Relaxed point defects in MgIn2SnAs4 (I-42m)

Each is one defect in a periodic cell, named by the atoms that it adds and removes. Nearby atoms may have rearranged, and its site needn't be the most stable one. Unless it was free, the lattice is the bulk crystal's, which may come from another functional.

One interstitial Zn atom (As64In32Mg16Sn16Zn), relaxed in r2SCAN+rVV10:
129
Lattice="0 -12.1493 -12.0198 -12.1493 0 -12.0198 12.1493 0 -12.0198" pbc="T T T"
As -1.502 -10.595 -31.52
Sn 0.004 -12.148 -30.052
As -4.558 -10.584 -28.557
As 1.53 -10.622 -28.582
As -1.513 -7.604 -28.593
In -3.045 -12.134 -27.063
In 3.038 -12.148 -27.051
In 0.004 -9.112 -27.052
As -1.482 -4.58 -25.572
As -7.583 -10.626 -25.523
As -1.508 -10.641 -25.53
As 4.567 -10.635 -25.525
As -4.546 -7.562 -25.509
As 1.512 -7.583 -25.524
Sn -3.031 -9.115 -24.055
Mg -6.072 -12.143 -24.049
Mg 6.075 -12.142 -24.043
Sn 3.04 -9.109 -24.049
Mg 0.003 -6.073 -24.044
As -10.629 -10.63 -22.572
As -4.557 -10.632 -22.573
As 1.512 -10.635 -22.582
As 7.58 -10.61 -22.586
As -7.578 -7.578 -22.567
As -1.497 -7.6 -22.579
As 4.57 -7.58 -22.587
As -4.558 -4.551 -22.597
As 1.538 -4.572 -22.587
As -1.5 -1.494 -22.615
In -9.098 -12.14 -21.052
In 9.124 -12.065 -21.05
In 0.076 -3.029 -21.056
In -3.031 -12.145 -21.044
In 3.035 -12.125 -21.036
In -6.074 -9.114 -21.046
In 0.02 -9.112 -21.036
In 6.063 -9.1 -21.04
In -3.034 -6.136 -21.041
In 3.049 -6.088 -21.039
Zn -3.02 -3.018 -20.995
As -7.602 -10.614 -19.518
As -1.52 -10.618 -19.517
As 4.524 -10.586 -19.527
As -10.612 -7.597 -19.519
As -4.558 -7.614 -19.498
As 1.562 -7.626 -19.528
As 7.603 -7.595 -19.52
As -7.615 -4.554 -19.496
As -1.534 -4.522 -19.521
As 4.552 -4.547 -19.519
As -4.519 -1.528 -19.518
As 1.548 -1.507 -19.506
Sn -6.076 -12.142 -18.044
Sn 0.011 -12.137 -18.04
Sn 6.05 -12.103 -18.025
Mg -9.11 -9.107 -18.033
Mg -3.019 -9.109 -18.023
Mg 3.043 -9.105 -18.027
Mg 9.102 -9.104 -18.026
Sn -6.071 -6.07 -18.03
Sn 0.039 -6.105 -18.024
Sn 6.073 -6.077 -18.042
Mg -3.031 -3.032 -18.015
Mg 3.041 -3.047 -18.028
As -4.555 -10.61 -16.574
As 1.531 -10.62 -16.553
As -7.596 -7.596 -16.559
As 4.556 -7.593 -16.55
As -10.609 -4.553 -16.573
As -4.548 -4.55 -16.559
As 7.601 -4.55 -16.573
As -1.515 -1.517 -16.555
As 4.543 -1.516 -16.574
As -1.501 -7.629 -16.539
As 1.564 -4.563 -16.541
As -7.62 -1.503 -16.543
In -3.03 -12.129 -15.061
In 9.113 -6.085 -15.059
In 6.065 -3.036 -15.06
In 3.033 -12.146 -15.018
In -6.07 -9.106 -15.03
In 0.004 -9.122 -15.013
In 6.087 -9.087 -15.011
In -9.107 -6.072 -15.03
In -3.017 -6.082 -15.046
In 3.06 -6.063 -15.011
In -6.077 -3.019 -15.046
In 0.02 -3.047 -15.044
As 7.565 -1.48 -13.552
As -1.52 -10.646 -13.497
As -4.56 -7.57 -13.513
As 1.521 -7.583 -13.501
As -7.57 -4.56 -13.516
As -1.504 -4.56 -13.513
As 4.584 -4.543 -13.491
As -10.64 -1.519 -13.499
As -4.561 -1.504 -13.51
As 1.506 -1.506 -13.508
Sn 9.118 -3.028 -12.155
Mg 0.031 -12.119 -12.058
Sn -3.034 -9.096 -12.04
Sn 3.046 -9.103 -12.026
Mg -6.066 -6.064 -12.026
Mg 0.006 -6.067 -12.029
Mg 6.064 -6.08 -12.04
Sn -9.096 -3.037 -12.041
Sn -3.032 -3.033 -12.041
Sn 3.035 -3.028 -12.035
Mg -0.003 0 -12.024
As -1.508 -7.581 -10.556
As -4.552 -4.553 -10.554
As 1.519 -4.554 -10.552
As -7.582 -1.512 -10.557
As -1.514 -1.514 -10.553
As 4.549 -1.494 -10.557
In 0.014 -9.096 -9.031
In -3.033 -6.069 -9.026
In 3.038 -6.07 -9.027
In -6.069 -3.035 -9.026
In 0.005 -3.03 -9.024
In 6.012 -3.026 -9.015
As -1.519 -4.546 -7.496
As -4.548 -1.518 -7.498
As 1.53 -1.516 -7.498
Sn 0.009 -6.073 -6.023
Mg -3.034 -3.031 -6.02
Mg 3.039 -3.015 -6.003
As -1.516 -1.516 -4.552
In 0.022 -3.028 -3.04

One interstitial Zn atom (As64In32Mg16Sn16Zn, charge +1, atomic moments summing to 0.6 μB), relaxed in r2SCAN+rVV10:
129
Lattice="0 -12.1493 -12.0198 -12.1493 0 -12.0198 12.1493 0 -12.0198" pbc="T T T"
As -1.505 -10.599 -31.524
As -4.552 -10.601 -28.557
As 1.524 -10.63 -28.588
As -1.516 -7.609 -28.595
In 0.002 -9.117 -27.059
As -1.481 -4.592 -25.578
As -7.584 -10.635 -25.521
As -1.506 -10.646 -25.533
As 4.562 -10.636 -25.535
As -4.554 -7.566 -25.503
As 1.515 -7.592 -25.532
Mg 6.069 -12.144 -24.057
Sn -3.038 -9.13 -24.061
Sn 3.039 -9.114 -24.052
Mg 0.007 -6.084 -24.055
Mg -12.141 -12.144 -24.033
Mg -6.073 -6.074 -24.026
As -10.631 -10.635 -22.568
As -4.556 -10.641 -22.571
As 1.514 -10.638 -22.58
As 7.565 -10.604 -22.603
As -7.584 -7.589 -22.566
As -1.487 -7.62 -22.596
As 4.565 -7.589 -22.584
As 1.548 -4.59 -22.602
As -4.518 -4.522 -22.551
As -1.546 -1.55 -22.561
In -9.095 -12.142 -21.054
In -6.083 -9.129 -21.051
In 3.023 -12.139 -21.036
In 9.093 -12.03 -21.045
In 0.013 -9.131 -21.035
In 6.067 -9.095 -21.038
In -3.011 -6.192 -21.034
In 3.059 -6.088 -21.038
In 0.119 -3.066 -21.044
Zn -3.025 -3.028 -21
As -7.602 -10.625 -19.511
As -1.524 -10.627 -19.513
As 4.536 -10.607 -19.528
As -10.619 -7.6 -19.514
As -4.566 -7.626 -19.499
As 1.544 -7.616 -19.528
As 7.602 -7.597 -19.518
As -7.621 -4.564 -19.5
As -1.521 -4.551 -19.523
As 4.553 -4.551 -19.516
As -4.546 -1.518 -19.525
As 1.55 -1.51 -19.505
Sn 0.006 -12.146 -18.038
Sn 6.035 -12.102 -17.994
Mg -9.112 -9.112 -18.035
Mg -3.024 -9.118 -18.026
Mg 3.04 -9.111 -18.023
Mg 9.101 -9.107 -18.031
Sn -6.071 -6.072 -18.033
Sn 0.048 -6.12 -17.993
Sn 6.073 -6.08 -18.039
Mg 3.043 -3.051 -18.03
Mg -3.036 -3.036 -18.001
Sn -0.002 -0.005 -18.036
As -4.554 -10.619 -16.573
As 1.527 -10.626 -16.555
As -7.596 -7.598 -16.565
As 4.554 -7.598 -16.554
As -10.613 -4.557 -16.574
As -4.55 -4.554 -16.56
As 7.599 -4.556 -16.57
As -1.519 -1.522 -16.558
As 4.543 -1.522 -16.573
As -1.514 -7.623 -16.537
As 1.551 -4.558 -16.537
As -7.616 -1.518 -16.54
In -3.026 -12.132 -15.061
In 9.106 -6.097 -15.062
In 6.058 -3.048 -15.062
In 3.024 -12.145 -15.012
In -6.071 -9.111 -15.037
In 0.008 -9.132 -15.01
In 6.075 -9.092 -15.01
In -9.109 -6.076 -15.036
In -3.026 -6.076 -15.035
In 3.06 -6.079 -15.008
In -6.071 -3.029 -15.035
In 0.005 -3.046 -15.033
In -3.042 0 -15.033
In 3.037 -0.003 -15.038
As 7.561 -1.487 -13.556
As -1.516 -10.657 -13.488
As -4.565 -7.577 -13.515
As 1.515 -7.588 -13.499
As -7.575 -4.567 -13.516
As -1.508 -4.563 -13.505
As 4.585 -4.556 -13.485
As -10.652 -1.519 -13.488
As -4.563 -1.51 -13.503
As 1.505 -1.507 -13.512
Sn 9.115 -3.039 -12.183
Sn -3.032 -9.094 -12.045
Sn 3.042 -9.111 -12.03
Mg -6.069 -6.07 -12.025
Mg 0.002 -6.073 -12.024
Sn -9.091 -3.036 -12.045
Sn -3.035 -3.037 -12.031
Sn 3.024 -3.04 -12.042
Mg -6.073 0.001 -12.024
Mg -0.003 -0.004 -12.023
As -1.514 -7.584 -10.554
As -4.557 -4.56 -10.554
As 1.514 -4.557 -10.552
As -7.582 -1.519 -10.553
As -1.513 -1.516 -10.552
As 4.534 -1.489 -10.577
In 0.014 -9.096 -9.035
In -3.036 -6.07 -9.024
In 3.028 -6.082 -9.032
In -6.068 -3.041 -9.023
In -0.001 -3.036 -9.023
In 5.965 -3.011 -9.017
In -3.033 -0.005 -9.022
As -1.525 -4.548 -7.495
As -4.547 -1.527 -7.495
As 1.525 -1.523 -7.496
Sn 0.002 -6.074 -6.025
Mg -3.036 -3.037 -6.017
Mg 3.034 -3.023 -6.009
Sn -6.073 -0.003 -6.023
As -1.519 -1.523 -4.55
In 0.024 -3.029 -3.043

One interstitial B atom (As24BIn12Mg6Sn6, charge +1), loosely relaxed in r2SCAN+rVV10:
49
Lattice="3.0373 -9.112 -6.0099 3.0373 9.112 -6.0099 9.112 -3.0373 6.0099" pbc="T T T"
In 6.162 -2.987 -9.133
As 7.651 -1.505 -7.56
As 4.567 1.459 -7.567
As 4.673 -4.278 -7.341
Sn 6.107 0 -6.067
Mg 3.183 3.063 -6.078
Sn 6.076 -5.987 -5.96
Mg 9.066 -3.019 -6.003
As 4.486 -7.63 -4.672
As 13.587 -4.646 -4.632
As 4.602 -1.555 -4.595
As 10.723 -1.628 -4.597
As 7.642 1.491 -4.569
As 4.71 4.605 -4.578
As 7.684 -4.598 -4.477
In 3.021 -6.118 -3.071
In 3.06 -0.085 -3.07
In 9.203 -0.083 -3.128
In 6.07 -9.024 -3.045
In 6.127 -3.05 -3.041
In 6.06 2.917 -3.048
In 12.092 -3.232 -2.933
In 9.194 -5.983 -2.79
In 9.022 5.503 -2.81
As 10.41 -10.48 -1.948
As 4.57 -4.557 -1.563
As 7.495 -1.349 -1.584
As 10.688 1.413 -1.553
As 7.51 -7.512 -1.472
As 1.545 -1.523 -1.484
As 4.418 1.559 -1.504
As 10.372 -4.247 -1.285
As 7.419 4.267 -1.242
Sn 9.03 -9.087 -0.085
Mg 11.972 -5.856 -0.101
Mg 5.989 0.126 -0.106
Mg 6.02 -6.009 -0.004
Sn 3.224 -2.953 -0.03
Sn 9.089 2.712 0.038
Sn 8.379 -2.248 0.684
As 10.675 -7.627 1.354
As 10.753 -1.478 1.439
As 7.641 -4.624 1.486
As 4.823 -1.546 1.798
As 7.581 1.261 1.826
B 6.985 -0.855 2.036
In 9.216 -6.153 2.982
In 9.617 0.055 3.188
Mg 8.979 -3.051 5.816

One interstitial B atom (As24BIn12Mg6Sn6, charge -1), loosely relaxed in r2SCAN+rVV10:
49
Lattice="3.0373 -9.112 -6.0099 3.0373 9.112 -6.0099 9.112 -3.0373 6.0099" pbc="T T T"
In 6.295 -2.751 -9.001
In 6.15 2.938 -8.984
In 9.166 -0.08 -8.937
As 4.605 1.617 -7.295
As 7.791 -1.581 -7.238
Mg 3.177 -3.072 -6.289
Sn 5.648 -5.853 -6.014
Mg 9.256 -3.36 -5.886
Sn 6.111 -0.031 -5.941
Sn 12.167 -0.043 -5.948
Mg 9.067 3.043 -5.923
Mg 3.045 3.164 -5.874
Mg 2.979 8.912 -5.877
As 4.491 -1.543 -4.554
As 4.544 -7.792 -4.454
As 7.525 -4.637 -4.479
As 10.625 -1.61 -4.543
As 7.517 1.57 -4.451
As 4.639 4.699 -4.49
As 10.57 -7.363 -4.302
As 13.419 -4.54 -4.329
B 12.462 -6.428 -4.104
In 9.078 -0.06 -3.123
In 6.136 -2.964 -3.035
In 3.033 0.075 -2.988
In 9.098 5.942 -2.973
In 5.962 3.02 -2.886
In 8.93 -6.02 -2.793
In 12.12 -2.855 -2.793
As 13.295 -7.238 -2.422
As 11.049 1.26 -1.955
As 4.652 -4.554 -1.511
As 1.539 -1.528 -1.474
As 10.576 -4.487 -1.405
As 7.542 -1.367 -1.425
As 7.772 4.288 -1.405
As 10.565 -10.827 -1.331
As 7.526 -7.644 -1.305
As 4.362 1.64 -1.337
Sn 9.567 2.608 -0.358
Sn 3.168 -3.013 -0.032
Sn 9.08 -2.949 -0.007
Mg 6.082 0.257 0.049
As 10.896 -7.667 1.306
As 7.65 -4.563 1.461
As 4.694 -1.497 1.508
As 10.566 -1.447 1.493
In 9.403 -6.049 2.743
In 8.802 -0.221 3.014

One interstitial B atom (As24BIn12Mg6Sn6, atomic moments summing to 0.5 μB), loosely relaxed in r2SCAN+rVV10:
49
Lattice="3.0373 -9.112 -6.0099 3.0373 9.112 -6.0099 9.112 -3.0373 6.0099" pbc="T T T"
In 6.169 -2.995 -9.12
As 7.674 -1.511 -7.553
As 4.58 1.449 -7.58
As 4.66 -4.282 -7.338
Sn 6.11 -0.014 -6.067
Mg 3.138 3.018 -6.115
Sn 6.082 -5.995 -5.962
Mg 9.073 -3.034 -5.988
As 4.535 -7.656 -4.652
As 13.652 -4.596 -4.63
As 4.598 -1.56 -4.585
As 10.716 -1.622 -4.574
As 7.64 1.487 -4.57
As 4.622 4.535 -4.588
As 7.673 -4.597 -4.459
In 3.043 -6.131 -3.088
In 3.047 -0.087 -3.061
In 9.186 -0.082 -3.102
In 6.049 2.929 -3.059
In 6.134 -9.053 -3.041
In 6.098 -3.07 -3.005
In 12.107 -3.241 -2.942
In 8.985 5.597 -2.855
In 9.224 -6.013 -2.808
As 10.509 -10.541 -1.84
As 7.48 -1.357 -1.567
As 10.686 1.435 -1.565
As 7.54 -7.524 -1.456
As 4.515 -4.559 -1.537
As 1.516 -1.538 -1.511
As 4.417 1.566 -1.523
As 10.378 -4.255 -1.302
As 7.434 4.294 -1.269
Sn 9.058 -9.12 -0.08
Mg 11.968 -5.858 -0.1
Mg 5.987 0.144 -0.105
Mg 6.007 -6.02 -0.034
Sn 3.149 -2.962 0.024
Sn 9.13 2.773 0.054
Sn 8.351 -2.236 0.723
As 10.677 -7.634 1.356
As 10.74 -1.487 1.442
As 7.597 -4.623 1.47
As 4.883 -1.445 1.7
As 7.536 1.265 1.742
B 7.016 -0.861 2.152
In 9.192 -6.143 2.947
In 9.588 0.105 3.136
Mg 9.02 -3.02 5.806

One interstitial B atom (As24BIn12Mg6Sn6, charge +2, atomic moments summing to 0.5 μB), loosely relaxed in r2SCAN+rVV10:
49
Lattice="3.0373 -9.112 -6.0099 3.0373 9.112 -6.0099 9.112 -3.0373 6.0099" pbc="T T T"
In 6.06 -3.024 -9.019
In 9.122 -0.015 -8.982
In 6.113 3.001 -8.992
As 7.562 -1.503 -7.485
As 4.554 1.531 -7.477
As 4.595 -4.492 -7.404
Mg 3.075 -9.073 -5.967
Sn 6.101 -6.061 -5.976
Mg 9.06 -2.968 -5.988
Sn 6.076 0.021 -6.005
Mg 3.223 3.101 -5.984
Sn 12.104 -0.003 -5.948
As 4.551 -1.515 -4.551
As 4.6 -7.597 -4.511
As 7.67 -4.593 -4.529
As 13.701 -4.462 -4.485
As 10.597 -1.523 -4.481
As 7.615 1.539 -4.533
As 4.607 4.659 -4.528
In 6.041 -3.13 -3.054
In 9.183 -6.164 -3.028
In 12.13 -3.008 -2.963
In 8.998 -0.084 -2.998
In 3.132 0.036 -3.007
In 12.255 2.982 -2.95
In 6.103 3.082 -3.049
As 7.623 -7.602 -1.477
As 4.556 -4.572 -1.454
As 10.655 -4.602 -1.496
As 7.486 -1.612 -1.505
As 1.518 -1.442 -1.484
As 4.586 1.597 -1.501
As 7.509 4.718 -1.546
As 10.555 -10.696 -1.381
As 10.432 1.461 -1.288
Sn 9.026 -3.137 -0.072
Mg 6.076 0.012 -0.076
Mg 6.109 -6.072 -0.008
Mg 12.113 -6.063 0.043
Sn 3.095 -2.957 -0.028
Sn 9.072 3.352 -0.039
B 9.691 0.386 0.394
As 8.002 1.303 1.23
As 10.449 -1.323 1.329
As 10.656 -7.644 1.51
As 4.596 -1.434 1.459
As 7.609 -4.639 1.564
In 6.086 -2.995 2.93
In 9.13 -0.052 3.319

One interstitial B atom (As64BIn32Mg16Sn16, charge +3), loosely relaxed in r2SCAN+rVV10:
129
Lattice="0 -12.1493 -12.0198 -12.1493 0 -12.0198 12.1493 0 -12.0198" pbc="T T T"
As -1.532 -10.6 -31.503
Sn -0.013 -12.146 -30.054
Mg 3.036 -9.116 -30.045
As -4.561 -10.672 -28.61
As 1.521 -10.632 -28.585
As -1.527 -7.596 -28.563
In 3.033 -12.145 -27.054
In -0.019 -9.145 -27.07
In 3.075 -6.098 -27.017
As -4.709 -7.674 -25.623
As 1.519 -7.633 -25.554
As -7.615 -10.683 -25.521
As -1.529 -10.648 -25.535
As 4.564 -10.63 -25.541
As -1.646 -4.646 -25.346
Sn -3.151 -9.147 -24.165
Sn 3.077 -9.094 -24.058
Mg -6.063 -12.141 -24.032
Mg 6.082 -12.075 -24.035
Mg 0.233 -6.068 -24.013
B -2.406 -5.697 -23.7
As -4.046 -4.85 -22.857
As -1.697 -7.409 -22.717
As -10.613 -10.617 -22.553
As -4.548 -10.624 -22.55
As 1.524 -10.639 -22.634
As 7.589 -10.593 -22.566
As -7.582 -7.583 -22.577
As 4.576 -7.578 -22.563
As 1.573 -4.507 -22.523
As -1.484 -1.424 -22.527
In -6.118 -9.137 -21.054
In 3.031 -12.144 -21.046
In 9.098 -12.075 -21.027
In 0.178 -9.171 -20.961
In 6.082 -9.089 -21.022
In 12.136 -9.118 -21.043
In 3.112 -6.03 -21.029
In -0.003 -3.019 -21.042
In 3.035 -0.004 -21.033
In -3.016 -6.148 -20.724
As -7.61 -10.633 -19.501
As -1.513 -10.609 -19.54
As 4.554 -10.632 -19.527
As -10.637 -7.623 -19.502
As 7.609 -7.588 -19.5
As 1.549 -7.522 -19.511
As -7.634 -4.65 -19.5
As 4.581 -4.506 -19.486
As -4.521 -1.538 -19.526
As 1.507 -1.515 -19.513
As -4.624 -7.685 -19.426
As -1.477 -4.513 -19.439
Mg 3.024 -9.125 -18.059
Sn 12.123 -6.092 -18.059
Sn -6.061 -12.145 -18.046
Mg -2.993 -9.121 -18.005
Mg 9.09 -9.105 -18.014
Sn -6.067 -6.081 -17.961
Sn 0.029 -6.055 -17.965
Sn 6.081 -6.07 -18.036
Mg -9.121 -3.053 -18.031
Mg -3.046 -3.037 -17.99
Mg 3.028 -3.016 -18.037
As -4.544 -10.614 -16.58
As 1.527 -10.63 -16.56
As 4.514 -7.585 -16.601
As -10.597 -4.63 -16.571
As -7.608 -1.556 -16.556
As -1.522 -1.521 -16.555
As 4.544 -1.5 -16.575
As -7.598 -7.621 -16.538
As -1.509 -7.593 -16.543
As -4.54 -4.55 -16.527
As 1.562 -4.53 -16.526
As 7.597 -4.532 -16.549
In -3.005 -12.09 -15.06
In 5.962 -9.215 -15.138
In 9.005 -6.165 -15.061
In -11.975 -3.008 -15.091
In 6.037 -3.031 -15.056
In -6.042 -9.113 -15.023
In 0.023 -9.103 -15.023
In -3.022 -6.077 -15.008
In 3.055 -6.083 -15.011
In -6.069 -3.034 -15.012
In -0.006 -3.036 -15.027
In -3.059 -0.029 -15.034
As 7.516 -1.403 -13.591
As -1.5 -10.618 -13.501
As -4.557 -7.58 -13.495
As 1.52 -7.578 -13.493
As -7.571 -4.566 -13.489
As -1.504 -4.558 -13.498
As 4.584 -4.557 -13.486
As -4.568 -1.514 -13.483
As 1.508 -1.504 -13.508
As -10.636 -1.519 -13.438
Mg 6.07 -6.114 -12.057
Sn 3.001 -3.063 -12.05
Sn 9.103 -2.749 -12.082
Mg 0.018 -12.086 -12.013
Sn -3.022 -9.088 -12.027
Sn 3.042 -9.113 -12.041
Mg -6.054 -6.069 -12.012
Mg -0.007 -6.076 -12.024
Sn -9.047 -3.022 -12.001
Sn -3.039 -3.049 -12.026
Mg -0.031 -0.019 -12.036
As -1.51 -1.526 -10.556
As 4.551 -1.509 -10.62
As -1.505 -7.581 -10.544
As -4.555 -4.56 -10.541
As 1.497 -4.561 -10.549
As -7.553 -1.492 -10.519
In 2.98 -6.126 -9.058
In -3.036 -6.078 -9.025
In -6.034 -3.024 -9.008
In -0.012 -3.045 -9.02
In -3.017 -0.016 -9.035
In 5.803 -2.855 -8.798
As -1.534 -4.548 -7.491
As -4.516 -1.511 -7.479
As 1.535 -1.54 -7.507
Mg -3.023 -3.039 -6.003
Sn 0.026 -0.012 -6.019
Sn 6.047 -0.03 -6.024
As -1.506 -1.549 -4.505
In 3.017 -0.027 -3.021

One interstitial C atom (As24CIn12Mg6Sn6, charge +2), loosely relaxed in r2SCAN+rVV10:
49
Lattice="3.0373 -9.112 -6.0099 3.0373 9.112 -6.0099 9.112 -3.0373 6.0099" pbc="T T T"
In 5.997 -3.095 -9.071
In 9.022 -0.145 -9.12
In 5.903 2.978 -9.124
As 4.444 -4.626 -7.571
As 7.504 -1.57 -7.522
As 4.516 1.441 -7.547
Sn 5.907 -6.277 -6.231
Mg 9.076 -3.049 -6.056
Sn 12.139 -0.123 -6.03
Sn 6.035 -0.022 -6.023
Mg 9.065 3.008 -6.013
Sn 5.977 6.111 -6.021
Mg 3.38 -8.749 -5.648
As 7.44 -4.717 -4.594
As 13.767 -4.475 -4.592
As 4.484 -1.58 -4.607
As 7.558 1.494 -4.553
As 4.522 4.519 -4.557
C 4.802 -7.349 -4.502
As 10.568 -1.586 -4.532
As 5.81 -6.304 -3.267
In 12.111 -3.139 -3.058
In 2.96 -0.079 -3.085
In 9.176 -6.164 -3.027
In 6.016 -2.968 -3.015
In 9.094 -0.007 -3.037
In 6.049 3.022 -3.034
In 12.103 3.089 -2.951
In 9.122 6.033 -2.944
As 4.533 1.407 -1.577
As 7.543 -7.672 -1.516
As 4.471 -4.589 -1.522
As 10.597 -4.605 -1.485
As 7.579 -1.523 -1.495
As 10.618 1.499 -1.499
As 7.548 4.524 -1.467
As 10.738 -10.729 -1.39
As 1.427 -1.386 -1.383
Mg 12.151 -0.016 -0.067
Mg 12.101 -6.153 -0.049
Sn 9.074 -3.072 -0.032
Mg 6.069 0.006 -0.033
Sn 9.175 3.078 -0.03
As 10.541 -7.583 1.437
As 4.583 -1.554 1.437
As 10.627 -1.55 1.393
As 7.63 1.505 1.403
As 7.547 -4.582 1.453
In 9.047 -0.107 2.92

One interstitial C atom (As24CIn12Mg6Sn6, charge +4), relaxed in r2SCAN+rVV10:
49
Lattice="3.0373 -9.112 -6.0099 3.0373 9.112 -6.0099 9.112 -3.0373 6.0099" pbc="T T T"
In 6.485 -2.965 -9.054
In 6.057 3.123 -8.945
As 4.374 -4.32 -7.991
As 4.493 1.609 -7.476
As 7.624 -1.378 -7.397
Mg 9.081 -3.037 -6.034
Sn 12.159 -0.008 -5.96
Sn 5.97 0.07 -6
Mg 3.131 8.98 -5.909
Sn 6.306 -6.37 -5.717
As 4.585 4.532 -4.68
As 4.568 -1.575 -4.556
As 10.586 -1.537 -4.583
As 7.595 1.524 -4.606
As 7.618 -4.533 -4.513
As 4.489 -7.619 -4.423
As 13.319 -4.933 -4.328
C 12.64 -6.526 -3.459
In 9.079 -0.004 -3.096
In 6.068 3.027 -3.141
In 6.155 -9.092 -2.95
In 6.094 -2.996 -2.96
In 3.022 -0.114 -3.004
In 9.143 -5.982 -2.901
In 12.036 -2.909 -2.925
As 4.555 1.532 -1.551
As 10.633 1.518 -1.637
As 7.43 4.651 -1.644
As 7.683 -7.586 -1.47
As 4.638 -4.561 -1.474
As 7.621 -1.443 -1.472
As 10.604 -4.45 -1.408
As 1.517 -1.578 -1.446
As 10.532 -10.876 -1.264
Sn 9.007 3.081 -0.408
Mg 12.119 -6.019 -0.051
Mg 6.011 -0.048 -0.079
Mg 6.12 -6.089 -0.024
Sn 3.14 -3.03 -0.038
Mg 12.01 0.069 -0.019
Sn 9.058 -2.983 0.051
As 10.702 -7.592 1.426
As 7.6 -4.573 1.464
As 10.684 -1.553 1.498
As 4.582 -1.468 1.493
As 8.073 1.743 1.745
In 9.172 -6.07 2.923
In 6.081 -3.056 2.931
In 9.103 -0.449 3.214

One interstitial C atom (As24CIn12Mg6Sn6), loosely relaxed in r2SCAN+rVV10:
49
Lattice="3.0373 -9.112 -6.0099 3.0373 9.112 -6.0099 9.112 -3.0373 6.0099" pbc="T T T"
In 9.081 -0.012 -8.972
In 6.135 -2.997 -8.938
In 5.996 3.043 -8.932
As 4.592 -4.557 -7.474
As 7.637 -1.519 -7.366
As 4.452 1.664 -7.276
Mg 3.125 -2.972 -6.061
Mg 9.132 -3.126 -5.995
Mg 15.148 -3.055 -5.959
Sn 6.047 0.026 -5.977
Mg 9.078 3.03 -5.983
Sn 6.063 6.044 -5.977
Sn 6.026 -6.084 -5.921
As 10.666 -1.592 -4.567
As 4.483 -7.609 -4.451
As 7.584 -4.556 -4.477
As 4.562 -1.519 -4.466
As 7.551 1.58 -4.481
As 13.687 -4.488 -4.37
As 4.603 4.569 -4.413
In 9.028 -0.097 -3.176
In 6.083 -3.025 -2.953
In 9.058 6.105 -2.964
In 9.082 -6.059 -2.922
In 12.171 -2.944 -2.871
In 3.036 -0.062 -2.893
In 6.066 3.036 -2.871
As 11.257 1.055 -2.077
As 4.551 -4.56 -1.455
As 10.614 -10.655 -1.434
As 7.555 -7.59 -1.427
As 10.618 -4.519 -1.432
As 1.451 -1.568 -1.427
As 7.593 -1.438 -1.447
As 4.523 1.505 -1.38
As 7.673 4.506 -1.395
C 10.539 1.51 -0.446
Sn 9.118 -9.103 0.004
Sn 9.105 -2.981 0.012
Mg 6.085 0.041 0.078
Sn 9.179 3.022 0.186
Mg 11.97 0.1 0.337
As 10.763 -7.588 1.365
As 7.508 -4.473 1.429
As 4.531 -1.496 1.49
As 10.586 -1.603 1.633
As 7.562 1.532 1.596
In 9.227 -5.926 2.71
In 9.09 0 3.075

One interstitial C atom (As24CIn12Mg6Sn6, charge -2), loosely relaxed in r2SCAN+rVV10:
49
Lattice="3.0373 -9.112 -6.0099 3.0373 9.112 -6.0099 9.112 -3.0373 6.0099" pbc="T T T"
In 8.508 -0.227 -9.194
In 5.983 -3.051 -9.08
In 5.801 2.534 -9.074
As 4.569 -4.585 -7.526
As 7.461 -1.707 -7.338
As 4.332 1.368 -7.266
Sn 6.491 -5.821 -6.22
Mg 9.45 -2.806 -6.109
Mg 3.111 -3.15 -5.916
Sn 6.03 -0.061 -5.921
Mg 3.197 -8.814 -5.773
As 7.932 -4.231 -4.664
As 7.716 1.494 -4.651
As 13.682 -4.469 -4.584
As 4.548 4.579 -4.556
As 4.532 -1.568 -4.428
As 10.783 -1.46 -4.417
C 4.178 -7.865 -4.168
As 5.578 -6.514 -3.974
In 6.176 3.033 -3.176
In 9.036 -6.063 -3.145
In 6.102 -3.185 -3.059
In 9.081 -0.065 -2.987
In 2.986 -0.026 -2.95
In 12.062 -3.213 -2.909
As 7.331 -7.642 -1.928
As 4.41 -4.707 -1.709
As 4.713 1.506 -1.64
As 7.635 4.562 -1.569
As 10.634 1.511 -1.495
As 10.592 -10.598 -1.359
As 10.571 -4.764 -1.39
As 7.531 -1.574 -1.443
As 1.453 -1.447 -1.345
Mg 6.088 -6.073 -0.254
Sn 8.968 -8.894 -0.068
Sn 3.096 -3.102 -0.083
Sn 9.1 -3.098 0
Mg 6.027 0.001 0.04
Sn 9.143 3.069 -0.038
Mg 12.054 0.029 0.095
As 7.544 -4.619 1.444
As 7.62 1.527 1.443
As 10.695 -7.684 1.548
As 10.567 -1.551 1.522
As 4.423 -1.469 1.5
In 9.177 -6.067 3.009
In 6.116 -2.957 2.965
In 9.035 -0.041 3.051
